Relaxed crystal structures

HfZr12Al3 (P4/mmm), relaxed in r2SCAN:
{"group": "P4/mmm", "cell": {"a": 4.417, "c": 17.682}, "sites": [["Hf", "1a", 0, 0, 0], ["Zr", "1c", 0.5, 0.5, 0], ["Zr", "1d", 0.5, 0.5, 0.5], ["Zr", "2h", 0.5, 0.5, 0.2558], ["Zr", "4i", 0, 0.5, 0.13], ["Zr", "4i", 0, 0.5, 0.3775], ["Al", "1b", 0, 0, 0.5], ["Al", "2g", 0, 0, 0.2539]]}

Ni2HfAl (Fm-3m), relaxed in LDA:
{"group": "Fm-3m", "cell": {"a": 5.962}, "sites": [["Ni", "8c", 0.25, 0.25, 0.25], ["Hf", "4a", 0, 0, 0], ["Al", "4b", 0.5, 0.5, 0.5]]}
